Relaxed structures from a DFT study of Mo(CO) adsorbed on Mo(321) precovered with 10.8 N per nm²

They can include metastable forms and reference structures, such as a clean host or a free molecule. Learned potentials proposed many of the starting structures, and made any amorphous part.

A slab (CMo67N12O), relaxed in rev-vdW-DF2 with the first 30 atoms held:
81
Lattice="9.9571 0 0 -1.9914 11.1768 0 0 0 25" pbc="T T F"
Mo 0 0 6
Mo 7.966 1.863 6
Mo 5.974 3.726 6
Mo 3.983 5.588 6
Mo 1.991 7.451 6
Mo 0 9.314 6
Mo 2.987 0.532 6.841
Mo 0.996 2.395 6.841
Mo 8.961 4.258 6.841
Mo 6.97 6.121 6.841
Mo 4.978 7.983 6.841
Mo 2.987 9.846 6.841
Mo 5.974 1.065 7.683
Mo 3.983 2.927 7.683
Mo 1.991 4.79 7.683
Mo 0 6.653 7.683
Mo 7.966 8.516 7.683
Mo 5.974 10.379 7.683
Mo 8.961 1.597 8.525
Mo 6.97 3.46 8.525
Mo 4.978 5.322 8.525
Mo 2.987 7.185 8.525
Mo 0.996 9.048 8.525
Mo -0.996 10.911 8.525
Mo 3.983 0.266 9.366
Mo 1.991 2.129 9.366
Mo 0 3.992 9.366
Mo 7.966 5.854 9.366
Mo 5.974 7.717 9.366
Mo 3.983 9.58 9.366
Mo 6.969 0.782 10.157
Mo 4.964 2.659 10.163
Mo 2.966 4.52 10.23
Mo 1.02 6.354 10.192
Mo -0.984 8.241 10.154
Mo 6.984 10.1 10.178
Mo 7.983 3.193 11.039
Mo 0.03 1.343 11.092
Mo 5.965 5.053 11.058
Mo 3.982 6.904 11.074
Mo 2.04 8.78 11.069
Mo 0.047 10.615 11.058
Mo -0.986 5.565 11.924
Mo 6.999 7.412 11.902
Mo 5.029 9.234 11.911
Mo 3.026 11.119 11.927
Mo 3.009 1.787 11.971
Mo 1.055 3.77 12.08
Mo 7.955 0.406 12.624
Mo 5.971 2.326 12.6
Mo 0.082 7.886 12.56
Mo 3.997 4.197 12.717
Mo 8.075 9.777 12.669
Mo 2.103 6.205 12.811
Mo 8.65 2.855 13.538
Mo 0.622 1.165 13.614
Mo 0.873 10.441 13.636
Mo 6.814 4.819 13.728
Mo 4.996 6.774 13.738
Mo 2.999 8.775 13.795
N 2.577 1.212 13.961
N 0.664 3.323 14.147
N 7.243 1.659 14.18
N 5.361 3.554 14.158
N 3.525 5.552 14.204
N -0.565 9.014 14.191
N 7.256 10.931 14.189
Mo -0.317 5.222 14.433
Mo 7.941 7.463 14.387
Mo 5.873 9.465 14.439
Mo 5.874 0.31 14.551
Mo 4.074 2.156 14.781
Mo 2.23 4.291 15.02
N 6.094 7.631 15.101
Mo 0.863 7.811 15.135
N 7.893 5.589 15.16
N 4.03 9.661 15.185
N 1.325 5.981 15.457
N 3.222 3.158 16.133
C 1.688 9.043 16.53
O 2.048 9.697 17.416

A slab (CMo67N12O), relaxed in rev-vdW-DF2 with the first 30 atoms held:
81
Lattice="9.9571 0 0 -1.9914 11.1768 0 0 0 25" pbc="T T F"
Mo 0 0 6
Mo 7.966 1.863 6
Mo 5.974 3.726 6
Mo 3.983 5.588 6
Mo 1.991 7.451 6
Mo 0 9.314 6
Mo 2.987 0.532 6.841
Mo 0.996 2.395 6.841
Mo 8.961 4.258 6.841
Mo 6.97 6.121 6.841
Mo 4.978 7.983 6.841
Mo 2.987 9.846 6.841
Mo 5.974 1.065 7.683
Mo 3.983 2.927 7.683
Mo 1.991 4.79 7.683
Mo 0 6.653 7.683
Mo 7.966 8.516 7.683
Mo 5.974 10.379 7.683
Mo 8.961 1.597 8.525
Mo 6.97 3.46 8.525
Mo 4.978 5.322 8.525
Mo 2.987 7.185 8.525
Mo 0.996 9.048 8.525
Mo -0.996 10.911 8.525
Mo 3.983 0.266 9.366
Mo 1.991 2.129 9.366
Mo 0 3.992 9.366
Mo 7.966 5.854 9.366
Mo 5.974 7.717 9.366
Mo 3.983 9.58 9.366
Mo 6.972 0.788 10.166
Mo 4.962 2.655 10.166
Mo 2.959 4.518 10.222
Mo 1.017 6.355 10.193
Mo -0.981 8.242 10.156
Mo 6.983 10.101 10.186
Mo 7.992 3.192 11.044
Mo 5.954 5.06 11.037
Mo 0.03 1.343 11.1
Mo 3.985 6.907 11.081
Mo 2.036 8.785 11.058
Mo 0.037 10.616 11.057
Mo 8.952 5.575 11.889
Mo 7 7.421 11.889
Mo 5.025 9.239 11.924
Mo 3.014 11.13 11.926
Mo 3.007 1.787 11.973
Mo 1.036 3.764 12.114
Mo 7.963 0.432 12.627
Mo 5.998 2.376 12.606
Mo 0.092 7.882 12.582
Mo 3.972 4.207 12.718
Mo 8.088 9.747 12.699
Mo 2.101 6.214 12.784
Mo 0.615 1.155 13.638
Mo 8.652 2.906 13.626
Mo 6.781 4.844 13.642
Mo 0.865 10.433 13.629
Mo 5.013 6.765 13.766
Mo 2.967 8.746 13.753
N 2.575 1.222 13.958
N 0.725 3.262 14.146
N 5.325 3.57 14.15
N 7.228 1.634 14.176
N 3.482 5.581 14.214
N 7.241 10.918 14.188
Mo 7.928 7.454 14.343
N -0.556 8.988 14.277
Mo -0.271 5.332 14.42
Mo 5.85 0.289 14.492
Mo 5.844 9.467 14.45
Mo 4.063 2.174 14.785
Mo 2.205 4.312 15.047
N 8.12 4.396 15.004
N 6.155 7.629 15.129
Mo 0.863 7.77 15.169
N 4.027 9.652 15.163
N 1.247 5.9 15.645
N 3.207 3.134 16.138
C 2.409 8.053 16.496
O 3.126 8.055 17.398

A slab (CMo67N12O), relaxed in rev-vdW-DF2 with the first 30 atoms held:
81
Lattice="9.9571 0 0 -1.9914 11.1768 0 0 0 25" pbc="T T F"
Mo 0 0 6
Mo 7.966 1.863 6
Mo 5.974 3.726 6
Mo 3.983 5.588 6
Mo 1.991 7.451 6
Mo 0 9.314 6
Mo 2.987 0.532 6.841
Mo 0.996 2.395 6.841
Mo 8.961 4.258 6.841
Mo 6.97 6.121 6.841
Mo 4.978 7.983 6.841
Mo 2.987 9.846 6.841
Mo 5.974 1.065 7.683
Mo 3.983 2.927 7.683
Mo 1.991 4.79 7.683
Mo 0 6.653 7.683
Mo 7.966 8.516 7.683
Mo 5.974 10.379 7.683
Mo 8.961 1.597 8.525
Mo 6.97 3.46 8.525
Mo 4.978 5.322 8.525
Mo 2.987 7.185 8.525
Mo 0.996 9.048 8.525
Mo -0.996 10.911 8.525
Mo 3.983 0.266 9.366
Mo 1.991 2.129 9.366
Mo 0 3.992 9.366
Mo 7.966 5.854 9.366
Mo 5.974 7.717 9.366
Mo 3.983 9.58 9.366
Mo 6.964 0.789 10.159
Mo 4.973 2.662 10.184
Mo 2.965 4.512 10.23
Mo 1.018 6.358 10.175
Mo -0.992 8.232 10.152
Mo 6.997 10.108 10.168
Mo 0.044 1.352 11.099
Mo 7.967 3.179 11.06
Mo 5.964 5.041 11.068
Mo 4.013 6.918 11.064
Mo 2.037 8.779 11.056
Mo 0.068 10.623 11.052
Mo 5.043 9.295 11.85
Mo 8.936 5.554 11.892
Mo 6.983 7.432 11.929
Mo 3.032 11.132 11.922
Mo 3.005 1.809 12.038
Mo 1.026 3.743 12.08
Mo 8.003 0.431 12.611
Mo 0.063 7.868 12.564
Mo 8.134 9.789 12.636
Mo 5.945 2.297 12.673
Mo 4.01 4.196 12.739
Mo 2.057 6.177 12.757
Mo 4.897 6.744 13.521
Mo 8.643 2.861 13.572
Mo 0.886 10.422 13.615
Mo 0.641 1.163 13.654
Mo 3.066 8.706 13.713
Mo 6.78 4.867 13.811
N 2.62 1.192 14.037
N 7.261 1.607 14.169
N 0.685 3.363 14.161
N 5.334 3.553 14.235
N 3.482 5.557 14.238
N 7.28 10.868 14.162
N -0.494 9.005 14.261
Mo 5.99 9.324 14.313
Mo -0.381 5.21 14.37
Mo 7.99 7.543 14.357
Mo 5.966 0.183 14.654
Mo 3.989 2.267 15.007
Mo 2.072 4.577 15.106
Mo 0.967 7.691 15.058
N 4.208 9.456 15.117
N 7.818 5.775 15.169
N 0.991 5.935 15.888
N 5.104 1.095 15.983
N 2.942 3.21 16.147
C 1.77 8.917 16.477
O 2.13 9.543 17.378

A slab (CMo67N12O), relaxed in rev-vdW-DF2 with the first 30 atoms held:
81
Lattice="9.9571 0 0 -1.9914 11.1768 0 0 0 25" pbc="T T F"
Mo 0 0 6
Mo 7.966 1.863 6
Mo 5.974 3.726 6
Mo 3.983 5.588 6
Mo 1.991 7.451 6
Mo 0 9.314 6
Mo 2.987 0.532 6.841
Mo 0.996 2.395 6.841
Mo 8.961 4.258 6.841
Mo 6.97 6.121 6.841
Mo 4.978 7.983 6.841
Mo 2.987 9.846 6.841
Mo 5.974 1.065 7.683
Mo 3.983 2.927 7.683
Mo 1.991 4.79 7.683
Mo 0 6.653 7.683
Mo 7.966 8.516 7.683
Mo 5.974 10.379 7.683
Mo 8.961 1.597 8.525
Mo 6.97 3.46 8.525
Mo 4.978 5.322 8.525
Mo 2.987 7.185 8.525
Mo 0.996 9.048 8.525
Mo -0.996 10.911 8.525
Mo 3.983 0.266 9.366
Mo 1.991 2.129 9.366
Mo 0 3.992 9.366
Mo 7.966 5.854 9.366
Mo 5.974 7.717 9.366
Mo 3.983 9.58 9.366
Mo 6.968 0.783 10.157
Mo 4.964 2.659 10.163
Mo 2.966 4.52 10.229
Mo 1.02 6.355 10.192
Mo -0.984 8.241 10.154
Mo 6.984 10.1 10.178
Mo 7.983 3.193 11.039
Mo 0.029 1.343 11.093
Mo 5.965 5.053 11.058
Mo 3.982 6.904 11.073
Mo 2.04 8.78 11.069
Mo 0.046 10.615 11.058
Mo -0.986 5.565 11.924
Mo 6.998 7.413 11.902
Mo 5.029 9.235 11.911
Mo 3.026 11.12 11.927
Mo 3.009 1.788 11.971
Mo 1.054 3.77 12.08
Mo 7.954 0.407 12.624
Mo 5.97 2.327 12.601
Mo 0.082 7.886 12.56
Mo 3.997 4.198 12.717
Mo 8.074 9.778 12.668
Mo 2.103 6.205 12.81
Mo 8.65 2.856 13.538
Mo 0.621 1.166 13.615
Mo 0.872 10.442 13.635
Mo 6.814 4.819 13.729
Mo 4.995 6.775 13.737
Mo 2.999 8.776 13.795
N 2.577 1.213 13.961
N 0.664 3.324 14.147
N 7.243 1.66 14.18
N 5.361 3.555 14.158
N 3.524 5.553 14.204
N -0.567 9.016 14.189
N 7.255 10.932 14.189
Mo -0.317 5.222 14.433
Mo 7.941 7.463 14.387
Mo 5.872 9.466 14.44
Mo 5.874 0.31 14.551
Mo 4.074 2.157 14.782
Mo 2.23 4.293 15.02
N 6.093 7.632 15.101
Mo 0.862 7.811 15.133
N 7.893 5.589 15.161
N 4.028 9.661 15.185
N 1.324 5.982 15.46
N 3.222 3.158 16.133
C 1.66 9.07 16.521
O 2.009 9.739 17.4

A slab (CMo67N12O), relaxed in rev-vdW-DF2 with the first 30 atoms held:
81
Lattice="9.9571 0 0 -1.9914 11.1768 0 0 0 25" pbc="T T F"
Mo 0 0 6
Mo 7.966 1.863 6
Mo 5.974 3.726 6
Mo 3.983 5.588 6
Mo 1.991 7.451 6
Mo 0 9.314 6
Mo 2.987 0.532 6.841
Mo 0.996 2.395 6.841
Mo 8.961 4.258 6.841
Mo 6.97 6.121 6.841
Mo 4.978 7.983 6.841
Mo 2.987 9.846 6.841
Mo 5.974 1.065 7.683
Mo 3.983 2.927 7.683
Mo 1.991 4.79 7.683
Mo 0 6.653 7.683
Mo 7.966 8.516 7.683
Mo 5.974 10.379 7.683
Mo 8.961 1.597 8.525
Mo 6.97 3.46 8.525
Mo 4.978 5.322 8.525
Mo 2.987 7.185 8.525
Mo 0.996 9.048 8.525
Mo -0.996 10.911 8.525
Mo 3.983 0.266 9.366
Mo 1.991 2.129 9.366
Mo 0 3.992 9.366
Mo 7.966 5.854 9.366
Mo 5.974 7.717 9.366
Mo 3.983 9.58 9.366
Mo 6.976 0.796 10.142
Mo 4.972 2.666 10.168
Mo 2.97 4.515 10.226
Mo 1.016 6.353 10.184
Mo -0.979 8.238 10.165
Mo 6.986 10.088 10.178
Mo 0.057 1.348 11.076
Mo 7.975 3.191 11.072
Mo 5.964 5.043 11.078
Mo 4.003 6.898 11.058
Mo 2.039 8.777 11.05
Mo 0.043 10.626 11.06
Mo 3.019 11.148 11.838
Mo 8.953 5.571 11.9
Mo 6.975 7.394 11.936
Mo 5.023 9.282 11.933
Mo 3.025 1.813 12.011
Mo 1.028 3.76 12.102
Mo 8.027 0.443 12.563
Mo 5.953 2.29 12.649
Mo 0.046 7.869 12.569
Mo 4.022 4.201 12.74
Mo 8.094 9.76 12.68
Mo 2.095 6.179 12.759
Mo 0.7 1.162 13.606
Mo 8.618 2.849 13.604
Mo 2.951 8.639 13.561
Mo 0.858 10.417 13.595
Mo 6.824 4.784 13.761
Mo 4.937 6.825 13.794
N 2.657 1.21 14.011
N 7.238 1.531 14.135
N 0.627 3.347 14.15
N 5.344 3.521 14.237
N 3.477 5.538 14.221
N 7.311 10.983 14.176
N -0.535 8.987 14.302
Mo 5.942 0.024 14.412
Mo -0.328 5.309 14.415
Mo 7.914 7.473 14.402
Mo 5.981 9.505 14.403
Mo 4.09 2.178 15.005
Mo 2.139 4.366 15.04
N 6.016 7.696 15.137
Mo 0.981 7.81 15.07
N 7.861 5.61 15.17
N 1.223 5.936 15.648
N 4.994 0.751 15.84
C 2.65 8.411 16.088
N 3.088 3.181 16.178
O 3.42 8.653 16.931

A slab (Mo66N12), relaxed in rev-vdW-DF2 with the first 30 atoms held:
78
Lattice="9.9571 0 0 -1.9914 11.1768 0 0 0 25" pbc="T T F"
Mo 0 0 6
Mo 7.966 1.863 6
Mo 5.974 3.726 6
Mo 3.983 5.588 6
Mo 1.991 7.451 6
Mo 0 9.314 6
Mo 2.987 0.532 6.841
Mo 0.996 2.395 6.841
Mo 8.961 4.258 6.841
Mo 6.97 6.121 6.841
Mo 4.978 7.983 6.841
Mo 2.987 9.846 6.841
Mo 5.974 1.065 7.683
Mo 3.983 2.927 7.683
Mo 1.991 4.79 7.683
Mo 0 6.653 7.683
Mo 7.966 8.516 7.683
Mo 5.974 10.379 7.683
Mo 8.961 1.597 8.525
Mo 6.97 3.46 8.525
Mo 4.978 5.322 8.525
Mo 2.987 7.185 8.525
Mo 0.996 9.048 8.525
Mo -0.996 10.911 8.525
Mo 3.983 0.266 9.366
Mo 1.991 2.129 9.366
Mo 0 3.992 9.366
Mo 7.966 5.854 9.366
Mo 5.974 7.717 9.366
Mo 3.983 9.58 9.366
Mo 6.967 0.786 10.159
Mo 4.965 2.668 10.162
Mo 2.965 4.518 10.222
Mo 1.007 6.364 10.19
Mo -0.982 8.226 10.192
Mo 6.991 10.102 10.166
Mo 7.984 3.203 11.041
Mo 2.024 8.776 11.049
Mo 0.028 1.35 11.089
Mo 5.952 5.055 11.073
Mo 3.993 6.899 11.052
Mo 0.049 10.607 11.066
Mo 8.958 5.574 11.925
Mo 7.001 7.411 11.91
Mo 5.012 9.243 11.908
Mo 3.032 11.144 11.901
Mo 3.019 1.795 11.975
Mo 1.032 3.768 12.073
Mo 7.953 0.433 12.618
Mo 5.97 2.368 12.604
Mo 8.042 9.773 12.649
Mo 4.003 4.236 12.726
Mo 0.15 7.847 12.681
Mo 2.087 6.153 12.764
Mo 8.64 2.919 13.548
Mo 0.6 1.183 13.624
Mo 3.024 8.771 13.593
Mo 0.819 10.389 13.604
Mo 4.993 6.769 13.747
Mo 6.799 4.849 13.787
N 2.563 1.194 13.946
N 0.714 3.289 14.082
N 7.232 1.671 14.167
N 5.333 3.573 14.173
N -0.582 9.059 14.181
N 7.233 10.941 14.172
N 3.436 5.621 14.275
Mo 7.977 7.52 14.349
Mo 5.838 9.49 14.44
Mo 5.859 0.292 14.501
Mo -0.324 5.228 14.546
Mo 4.063 2.133 14.757
Mo 2.218 4.304 15.1
N 6.083 7.667 15.081
N 3.909 9.605 15.091
N 7.868 5.693 15.181
N 0.991 5.363 15.944
N 3.253 3.111 16.133
